Relaxed structures: I4/mmm Ba4As2O(101) on Immm LiC(101)

2 cells of Ba4As2O(101) on 6 of LiC(101), with [1-1-1] along [010]; the film is strained by +3.9% and −3.5% in the plane and −0.5% along its normal. The learned potential PET-MAD placed the film on the substrate, for up to three pairs of terminations. DFT then relaxed up to 6 Å on each side of the interface, with the rest of the substrate held and the rest of the film rigid, and the same atoms of each slab alone.

The interface (20 As, 40 Ba, 84 C, 84 Li and 10 O atoms), relaxed in r2SCAN+rVV10:
238
Lattice="-5.7716 -7.7014 0 6.2644 -7.7014 0 0 0 57.6" pbc="T T F"
Li 0.969 -12.751 6.9
Li -4.169 -8.9 6.9
Li -0.157 -8.9 6.9
Li 3.855 -8.9 6.9
Li -1.284 -5.049 6.9
Li 2.728 -5.049 6.9
C -0.995 -13.504 7.422
C -2.873 -10.649 7.424
C 1.139 -10.649 7.424
C -2.121 -9.653 7.422
C 1.891 -9.653 7.422
C -3.999 -6.799 7.424
C 0.013 -6.799 7.424
C 4.025 -6.799 7.424
C -3.248 -5.802 7.422
C 0.764 -5.802 7.422
C -1.113 -2.948 7.424
C -0.362 -1.951 7.422
Li -0.798 -11.424 8.135
Li 3.214 -11.424 8.135
Li -1.924 -7.573 8.135
Li 2.088 -7.573 8.135
Li 6.1 -7.573 8.135
Li 0.962 -3.723 8.135
Li -2.642 -10.049 9.685
Li 1.37 -10.049 9.685
Li -3.768 -6.198 9.685
Li 0.244 -6.198 9.685
Li 4.256 -6.198 9.685
Li -0.882 -2.347 9.685
C 0.58 -14.685 10.409
C -1.297 -11.831 10.41
C 2.715 -11.831 10.41
C -0.547 -10.835 10.409
C 3.465 -10.835 10.409
C -2.423 -7.98 10.41
C 1.589 -7.98 10.41
C 5.601 -7.98 10.41
C -1.673 -6.984 10.409
C 2.339 -6.984 10.409
C 0.463 -4.129 10.41
C 1.213 -3.134 10.409
Li 0.803 -12.626 11.119
Li -4.335 -8.775 11.119
Li -0.323 -8.775 11.119
Li 3.689 -8.775 11.119
Li -1.449 -4.925 11.119
Li 2.563 -4.925 11.119
Li -1.044 -11.244 12.66
Li 2.968 -11.244 12.66
Li -2.17 -7.394 12.66
Li 1.842 -7.394 12.66
Li 5.854 -7.394 12.66
Li 0.715 -3.543 12.66
C 0.303 -13.036 13.371
C 1.054 -12.034 13.371
C -0.823 -9.185 13.371
C 3.189 -9.185 13.371
C -4.084 -8.184 13.371
C -0.072 -8.184 13.371
C 3.94 -8.184 13.371
C -1.949 -5.335 13.371
C 2.063 -5.335 13.371
C -1.199 -4.333 13.371
C 2.813 -4.333 13.371
C 0.936 -1.484 13.371
Li -2.737 -9.976 14.082
Li 1.275 -9.976 14.082
Li -3.863 -6.125 14.082
Li 0.149 -6.125 14.082
Li 4.161 -6.125 14.082
Li -0.977 -2.274 14.082
Li 0.555 -12.442 15.633
Li -4.583 -8.592 15.633
Li -0.572 -8.592 15.633
Li 3.44 -8.592 15.633
Li -1.698 -4.741 15.633
Li 2.314 -4.741 15.633
C -3.236 -10.384 16.343
C 0.776 -10.384 16.343
C -2.486 -9.382 16.343
C 1.526 -9.382 16.343
C -4.362 -6.533 16.343
C -0.35 -6.533 16.343
C 3.661 -6.533 16.343
C -3.612 -5.531 16.343
C 0.4 -5.531 16.343
C 4.412 -5.531 16.343
C -1.477 -2.682 16.343
C -0.726 -1.681 16.343
Li -1.138 -11.174 17.055
Li 2.874 -11.174 17.055
Li -2.264 -7.323 17.055
Li 1.748 -7.323 17.055
Li 5.76 -7.323 17.055
Li 0.621 -3.472 17.055
Li -2.985 -9.79 18.605
Li 1.027 -9.79 18.605
Li -4.111 -5.939 18.605
Li -0.099 -5.939 18.605
Li 3.913 -5.939 18.605
Li -1.225 -2.089 18.605
C 0.24 -14.431 19.316
C -1.637 -11.582 19.316
C 2.374 -11.582 19.316
C -0.887 -10.58 19.316
C 3.125 -10.58 19.316
C -2.764 -7.731 19.316
C 1.248 -7.731 19.316
C 5.26 -7.731 19.316
C -2.013 -6.729 19.316
C 1.999 -6.729 19.316
C 0.122 -3.88 19.316
C 0.873 -2.879 19.316
Li 0.461 -12.372 20.027
Li -4.678 -8.521 20.027
Li -0.666 -8.521 20.027
Li 3.346 -8.521 20.027
Li -1.792 -4.671 20.027
Li 2.22 -4.671 20.027
Li -2.517 -7.124 21.518
Li -1.39 -10.987 21.555
Li 2.616 -10.964 21.587
Li 1.5 -7.144 21.598
Li 5.457 -7.121 21.555
Li 0.337 -3.292 21.583
C -1.171 -8.922 22.245
C -4.447 -7.904 22.206
C 0.565 -1.196 22.219
C -0.078 -12.755 22.262
C 0.679 -11.761 22.258
C 2.842 -8.924 22.326
C -0.421 -7.922 22.297
C 3.579 -7.915 22.348
C 1.723 -5.091 22.318
C -1.575 -4.089 22.343
C 2.474 -4.093 22.265
C -2.301 -5.107 22.367
Li -3.11 -9.723 22.833
Li -4.318 -5.797 22.877
Li -0.168 -5.873 23.035
Li -1.353 -1.988 23.032
Li 0.953 -9.741 23.063
Li 3.831 -5.879 23.082
Li -4.994 -8.26 24.384
Li 0.137 -12.199 24.517
Li -2.604 -6.952 24.451
Li -0.79 -8.442 24.576
Li 2 -4.577 24.594
Li 3.076 -8.326 24.728
Li -2.06 -4.365 24.73
C -2.883 -9.087 24.902
C -3.655 -10.059 25.049
C -4.568 -6.232 25.053
C -0.687 -6.3 25.174
C 2.317 -12.884 25.336
C 0.397 -10.218 25.343
C 1.153 -9.219 25.349
C 0.03 -5.286 25.328
C -1.005 -1.37 25.291
C 4.477 -10.039 25.422
C 4.084 -5.411 25.352
C 3.22 -6.278 25.629
Li 0.236 -3.173 25.615
Li -1.81 -10.761 26.024
Li 1.234 -7.171 26.15
Li 5.758 -7.112 26.108
Li 2.614 -10.81 26.345
Ba -3.167 -8.089 27.606
O 0.709 -14.74 27.825
Ba 0.007 -12.255 27.82
O -2.143 -10.664 27.816
Ba 1.831 -4.477 28.798
Ba 4.794 -8.497 28.925
As 2.203 -10.521 29.623
As -0.9 -6.538 29.783
Ba -1.114 -9.812 30.047
Ba -4.305 -6.146 30.165
As 1.164 -1.835 30.729
As 4.26 -5.675 30.757
Ba -1.286 -3.798 31.746
Ba 1.784 -7.563 31.765
Ba 0.918 -11.429 32.608
O -1.012 -9.821 32.677
Ba -2.217 -7.619 32.676
O -4.172 -5.979 32.673
Ba 5.915 -7.542 33.457
Ba 2.782 -3.692 33.457
As 3.288 -9.535 34.376
As 0.156 -5.684 34.376
Ba -0.104 -9.093 35.063
Ba -3.236 -5.243 35.063
As -0.322 -12.462 35.744
As -3.454 -8.611 35.744
Ba 2.992 -6.622 36.632
Ba -0.14 -2.772 36.632
Ba 2.133 -10.486 37.492
Ba -0.999 -6.636 37.492
O 0.236 -8.828 37.603
O -2.896 -4.978 37.603
Ba -1.793 -10.451 38.354
Ba -4.925 -6.601 38.354
As 4.484 -8.594 39.273
As 1.352 -4.743 39.273
Ba 1.092 -8.152 39.959
Ba -2.04 -4.301 39.959
As 0.874 -11.52 40.641
As -2.258 -7.67 40.641
Ba 4.188 -5.681 41.529
Ba 1.056 -1.83 41.529
Ba 3.329 -9.545 42.389
Ba 0.197 -5.694 42.389
O 1.432 -7.887 42.5
O -1.7 -4.036 42.5
Ba -0.597 -9.51 43.251
Ba -3.729 -5.659 43.251
As 5.68 -7.652 44.169
As 2.548 -3.801 44.169
Ba 2.288 -7.21 44.856
Ba -0.844 -3.36 44.856
As 2.071 -10.579 45.538
As -1.062 -6.728 45.538
Ba -0.423 -12.526 46.432
Ba -3.555 -8.675 46.432
Ba 4.567 -8.568 47.355
Ba 1.434 -4.717 47.355
O 2.645 -6.928 47.556
O -0.487 -3.077 47.556
Ba 0.549 -8.601 47.928
Ba -2.583 -4.751 47.928
As 1.068 -14.505 49.04
As -2.064 -10.654 49.04
As 2.948 -9.875 50.014
As -0.185 -6.024 50.014
Ba 2.973 -6.65 50.138
Ba -0.159 -2.8 50.138
Ba 0.603 -11.714 50.733
Ba -2.529 -7.863 50.733

The strained slab of I4/mmm Ba4As2O(101) alone (20 As, 40 Ba and 10 O atoms), relaxed in r2SCAN+rVV10:
70
Lattice="-5.7716 -7.7014 0 6.2644 -7.7014 0 0 0 38.4" pbc="T T F"
Ba -0.107 -12.261 7.674
Ba -3.238 -8.409 7.671
O 0.849 -14.67 7.833
O -2.284 -10.818 7.832
Ba 4.843 -8.408 8.904
Ba 1.709 -4.556 8.904
As 2.115 -10.477 9.757
As -1.017 -6.626 9.757
Ba -1.16 -9.932 10.106
Ba -4.291 -6.081 10.106
As 4.227 -5.718 10.717
As 1.095 -1.867 10.718
Ba 1.741 -7.655 11.769
Ba -1.392 -3.805 11.77
Ba 0.837 -11.511 12.667
O -1.104 -9.886 12.698
Ba -2.295 -7.661 12.667
O -4.236 -6.035 12.698
Ba 5.841 -7.598 13.474
Ba 2.708 -3.748 13.474
As 3.214 -9.591 14.393
As 0.082 -5.74 14.393
Ba -0.178 -9.149 15.08
Ba -3.31 -5.299 15.08
As -0.395 -12.518 15.761
As -3.528 -8.667 15.761
Ba 2.918 -6.678 16.649
Ba -0.214 -2.828 16.649
Ba 2.059 -10.542 17.509
Ba -1.073 -6.692 17.509
O 0.162 -8.884 17.62
O -2.97 -5.034 17.62
Ba 1.265 -14.358 18.371
Ba -1.867 -10.508 18.371
As 4.41 -8.649 19.29
As 1.278 -4.799 19.29
Ba 1.018 -8.208 19.977
Ba -2.114 -4.357 19.977
As 0.801 -11.576 20.658
As -2.331 -7.726 20.658
Ba 4.114 -5.737 21.546
Ba 0.982 -1.886 21.546
Ba 3.255 -9.601 22.406
Ba 0.123 -5.75 22.406
O 1.358 -7.943 22.517
O -1.774 -4.092 22.517
Ba -0.671 -9.566 23.268
Ba -3.803 -5.715 23.268
As 5.606 -7.708 24.186
As 2.474 -3.857 24.186
Ba 2.214 -7.266 24.873
Ba -0.918 -3.416 24.873
As 1.997 -10.635 25.555
As -1.135 -6.784 25.555
Ba -0.497 -12.582 26.449
Ba -3.629 -8.731 26.449
Ba 4.493 -8.623 27.372
Ba 1.361 -4.773 27.372
O 2.571 -6.984 27.573
O -0.561 -3.133 27.573
Ba 0.476 -8.657 27.945
Ba -2.657 -4.807 27.945
As 0.995 -14.561 29.057
As -2.137 -10.71 29.057
As 2.874 -9.931 30.031
As -0.258 -6.08 30.031
Ba 2.9 -6.706 30.155
Ba -0.233 -2.856 30.155
Ba 0.529 -11.77 30.75
Ba -2.603 -7.919 30.75

The interface (20 As, 40 Ba, 84 C, 84 Li and 10 O atoms), relaxed in r2SCAN+rVV10:
238
Lattice="-5.7716 -7.7014 0 6.2644 -7.7014 0 0 0 57.6" pbc="T T F"
Li 0.969 -12.751 6.772
Li -4.169 -8.9 6.772
Li -0.157 -8.9 6.772
Li 3.855 -8.9 6.772
Li -1.284 -5.049 6.772
Li 2.728 -5.049 6.772
C -0.995 -13.504 7.294
C -2.873 -10.649 7.296
C 1.139 -10.649 7.296
C -2.121 -9.653 7.294
C 1.891 -9.653 7.294
C -3.999 -6.799 7.296
C 0.013 -6.799 7.296
C 4.025 -6.799 7.296
C -3.248 -5.802 7.294
C 0.764 -5.802 7.294
C -1.113 -2.948 7.296
C -0.362 -1.951 7.294
Li -0.798 -11.424 8.008
Li 3.214 -11.424 8.008
Li -1.924 -7.573 8.008
Li 2.088 -7.573 8.008
Li 6.1 -7.573 8.008
Li 0.962 -3.723 8.008
Li -2.642 -10.049 9.557
Li 1.37 -10.049 9.557
Li -3.768 -6.198 9.557
Li 0.244 -6.198 9.557
Li 4.256 -6.198 9.557
Li -0.882 -2.347 9.557
C 0.58 -14.685 10.282
C -1.297 -11.831 10.282
C 2.715 -11.831 10.282
C -0.547 -10.835 10.282
C 3.465 -10.835 10.282
C -2.423 -7.98 10.282
C 1.589 -7.98 10.282
C 5.601 -7.98 10.282
C -1.673 -6.984 10.282
C 2.339 -6.984 10.282
C 0.463 -4.129 10.282
C 1.213 -3.134 10.282
Li 0.803 -12.626 10.991
Li -4.335 -8.775 10.991
Li -0.323 -8.775 10.991
Li 3.689 -8.775 10.991
Li -1.449 -4.925 10.991
Li 2.563 -4.925 10.991
Li -1.044 -11.244 12.532
Li 2.968 -11.244 12.532
Li -2.17 -7.394 12.532
Li 1.842 -7.394 12.532
Li 5.854 -7.394 12.532
Li 0.715 -3.543 12.532
C 0.303 -13.036 13.243
C 1.054 -12.034 13.243
C -0.823 -9.185 13.243
C 3.189 -9.185 13.243
C -4.084 -8.184 13.243
C -0.072 -8.184 13.243
C 3.94 -8.184 13.243
C -1.949 -5.335 13.243
C 2.063 -5.335 13.243
C -1.199 -4.333 13.243
C 2.813 -4.333 13.243
C 0.936 -1.484 13.243
Li -2.737 -9.976 13.954
Li 1.275 -9.976 13.954
Li -3.863 -6.125 13.954
Li 0.149 -6.125 13.954
Li 4.161 -6.125 13.954
Li -0.977 -2.274 13.954
Li 0.555 -12.442 15.505
Li -4.583 -8.592 15.505
Li -0.572 -8.592 15.505
Li 3.44 -8.592 15.505
Li -1.698 -4.741 15.505
Li 2.314 -4.741 15.505
C -3.236 -10.384 16.216
C 0.776 -10.384 16.216
C -2.486 -9.382 16.216
C 1.526 -9.382 16.216
C -4.362 -6.533 16.216
C -0.35 -6.533 16.216
C 3.661 -6.533 16.216
C -3.612 -5.531 16.216
C 0.4 -5.531 16.216
C 4.412 -5.531 16.216
C -1.477 -2.682 16.216
C -0.726 -1.681 16.216
Li -1.138 -11.174 16.927
Li 2.874 -11.174 16.927
Li -2.264 -7.323 16.927
Li 1.748 -7.323 16.927
Li 5.76 -7.323 16.927
Li 0.621 -3.472 16.927
Li -2.985 -9.79 18.478
Li 1.027 -9.79 18.478
Li -4.111 -5.939 18.478
Li -0.099 -5.939 18.478
Li 3.913 -5.939 18.478
Li -1.225 -2.089 18.478
C 0.24 -14.431 19.189
C -1.637 -11.582 19.189
C 2.374 -11.582 19.189
C -0.887 -10.58 19.189
C 3.125 -10.58 19.189
C -2.764 -7.731 19.189
C 1.248 -7.731 19.189
C 5.26 -7.731 19.189
C -2.013 -6.729 19.189
C 1.999 -6.729 19.189
C 0.122 -3.88 19.189
C 0.873 -2.879 19.189
Li 0.461 -12.372 19.9
Li -4.678 -8.521 19.9
Li -0.666 -8.521 19.9
Li 3.346 -8.521 19.9
Li -1.792 -4.671 19.9
Li 2.22 -4.671 19.9
Li -1.405 -10.976 21.425
Li 2.625 -10.994 21.447
Li -2.538 -7.118 21.435
Li 1.519 -7.128 21.439
Li 0.363 -3.266 21.447
Li 5.494 -7.134 21.45
C -0.068 -12.751 22.142
C -1.151 -8.902 22.092
C -4.451 -7.905 22.139
C -0.399 -7.905 22.148
C 1.715 -5.072 22.147
C 2.459 -4.068 22.102
C 0.68 -11.75 22.175
C 2.857 -8.965 22.219
C 3.599 -7.959 22.175
C -2.292 -5.073 22.169
C -1.54 -4.074 22.203
C 0.576 -1.206 22.167
Li -3.092 -9.683 22.799
Li 0.894 -9.692 22.814
Li -4.263 -5.836 22.82
Li -0.201 -5.838 22.837
Li 3.801 -5.882 22.868
Li -1.27 -2.035 22.949
Li -0.885 -8.413 24.31
Li 1.999 -4.414 24.356
Li 0.02 -12.161 24.474
Li 3.237 -8.373 24.514
Li -4.951 -8.33 24.53
Li -1.85 -4.472 24.538
Li 2.474 -10.832 24.85
C 2.285 -12.915 24.982
C -3.384 -10.085 24.96
C -2.769 -8.999 24.984
Li 1.326 -7.092 25.027
C 1.545 -13.922 25.074
C 1.086 -9.156 25.081
C 3.221 -6.335 25.061
C 4 -5.363 25.092
C 4.441 -10.132 25.201
Li -2.664 -6.934 25.221
C -0.639 -6.253 25.166
C 0.155 -5.283 25.221
C 0.414 -10.194 25.287
C -0.991 -1.501 25.298
Li 5.371 -6.997 26.099
Li 0.757 -3.131 26.145
Li -1.993 -11.265 26.293
Ba -1.229 -8.399 27.731
Ba 1.746 -12.234 27.836
As 2.137 -2.8 28.415
Ba 1.898 -6.081 28.45
As 5.225 -6.514 28.604
Ba -1.472 -2.139 28.552
As 1.333 -9.467 29.541
As -1.824 -5.664 29.452
Ba -1.15 -11.463 30.61
Ba -4.258 -7.644 30.555
O 1.95 -5.904 31.075
O -1.212 -2.062 31.108
Ba 0.617 -3.799 31.159
Ba 3.77 -7.607 31.3
Ba 3.06 -11.337 32.045
Ba -0.068 -7.47 31.998
As 0.384 -13.409 33.005
As -2.748 -9.559 33.005
Ba 2.763 -5.267 33.692
Ba -0.369 -1.416 33.692
As 2.546 -8.635 34.373
As -0.586 -4.784 34.373
Ba 0.087 -10.497 35.261
Ba -3.045 -6.646 35.261
Ba 5 -6.66 36.121
Ba 1.868 -2.809 36.121
O 3.103 -5.001 36.232
O -0.029 -1.151 36.232
Ba 1.074 -6.625 36.983
Ba -2.058 -2.774 36.983
As 1.58 -12.468 37.901
As -1.552 -8.617 37.901
Ba -1.812 -12.027 38.588
Ba -4.944 -8.176 38.588
As 3.742 -7.694 39.27
As 0.61 -3.843 39.27
Ba 1.284 -9.555 40.158
Ba -1.849 -5.705 40.158
Ba 0.425 -13.419 41.018
Ba -2.707 -9.569 41.018
O -1.472 -11.761 41.129
O -4.604 -7.911 41.129
Ba 2.27 -5.683 41.88
Ba -0.862 -1.833 41.88
As 2.776 -11.527 42.798
As -0.356 -7.676 42.798
Ba -0.616 -11.085 43.485
Ba -3.748 -7.234 43.485
As 4.938 -6.752 44.166
As 1.806 -2.901 44.166
Ba 2.479 -8.614 45.054
Ba -0.653 -4.763 45.054
Ba 1.621 -12.478 45.914
Ba -1.511 -8.627 45.914
O -0.276 -10.82 46.026
O -3.408 -6.969 46.026
Ba 3.462 -4.714 46.752
Ba 0.33 -0.863 46.752
As 3.921 -10.645 47.687
As 0.789 -6.795 47.687
Ba 0.311 -10.357 48.527
Ba -2.821 -6.506 48.527
As 0.291 -13.567 48.949
As -2.842 -9.716 48.949
Ba 3.312 -7.952 49.554
Ba 0.18 -4.101 49.554
O 1.563 -9.361 50.666
O -1.569 -5.51 50.666
Ba 2.532 -11.764 50.906
Ba -0.6 -7.913 50.906

The strained slab of I4/mmm Ba4As2O(101) alone (20 As, 40 Ba and 10 O atoms), relaxed in r2SCAN+rVV10:
70
Lattice="-5.7716 -7.7014 0 6.2644 -7.7014 0 0 0 38.4" pbc="T T F"
Ba 1.716 -12.376 7.62
Ba -1.417 -8.525 7.62
Ba 1.85 -5.971 8.411
Ba -1.279 -2.119 8.409
As 5.156 -6.483 8.513
As 2.023 -2.632 8.514
As 1.299 -9.537 9.226
As -1.832 -5.686 9.226
Ba -1.16 -11.463 10.497
Ba -4.29 -7.612 10.498
O 1.851 -5.952 10.987
O -1.281 -2.101 10.986
Ba 3.726 -7.631 11.162
Ba 0.592 -3.782 11.163
Ba 3.016 -11.35 11.866
Ba -0.115 -7.501 11.868
As 0.324 -13.428 12.919
As -2.808 -9.577 12.919
Ba 2.704 -5.285 13.606
Ba -0.428 -1.434 13.606
As 2.486 -8.653 14.287
As -0.646 -4.802 14.287
Ba 0.028 -10.515 15.175
Ba -3.104 -6.664 15.175
Ba 4.941 -6.678 16.035
Ba 1.808 -2.827 16.035
O 3.044 -5.019 16.146
O -0.088 -1.169 16.146
Ba 4.147 -10.493 16.897
Ba 1.014 -6.643 16.897
As 1.52 -12.486 17.816
As -1.612 -8.635 17.816
Ba -1.872 -12.045 18.503
Ba -5.004 -8.194 18.503
As 3.682 -7.712 19.184
As 0.55 -3.861 19.184
Ba 1.224 -9.573 20.072
Ba -1.908 -5.723 20.072
Ba 0.365 -13.438 20.932
Ba -2.767 -9.587 20.932
O -1.532 -11.779 21.043
O -4.664 -7.929 21.043
Ba 2.211 -5.701 21.794
Ba -0.922 -1.851 21.794
As 2.716 -11.545 22.712
As -0.416 -7.694 22.712
Ba -0.676 -11.103 23.399
Ba -3.808 -7.252 23.399
As 4.878 -6.77 24.081
As 1.746 -2.919 24.081
Ba 2.42 -8.632 24.969
Ba -0.712 -4.781 24.969
Ba 1.561 -12.496 25.829
Ba -1.571 -8.645 25.829
O -0.336 -10.838 25.94
O -3.468 -6.987 25.94
Ba 3.403 -4.732 26.666
Ba 0.27 -0.881 26.666
As 3.861 -10.664 27.601
As 0.729 -6.813 27.601
Ba 0.251 -10.375 28.441
Ba -2.881 -6.524 28.441
As 0.231 -13.585 28.863
As -2.901 -9.734 28.863
Ba 3.252 -7.97 29.469
Ba 0.12 -4.119 29.469
O 1.503 -9.379 30.58
O -1.629 -5.528 30.58
Ba 2.473 -11.782 30.82
Ba -0.659 -7.931 30.82
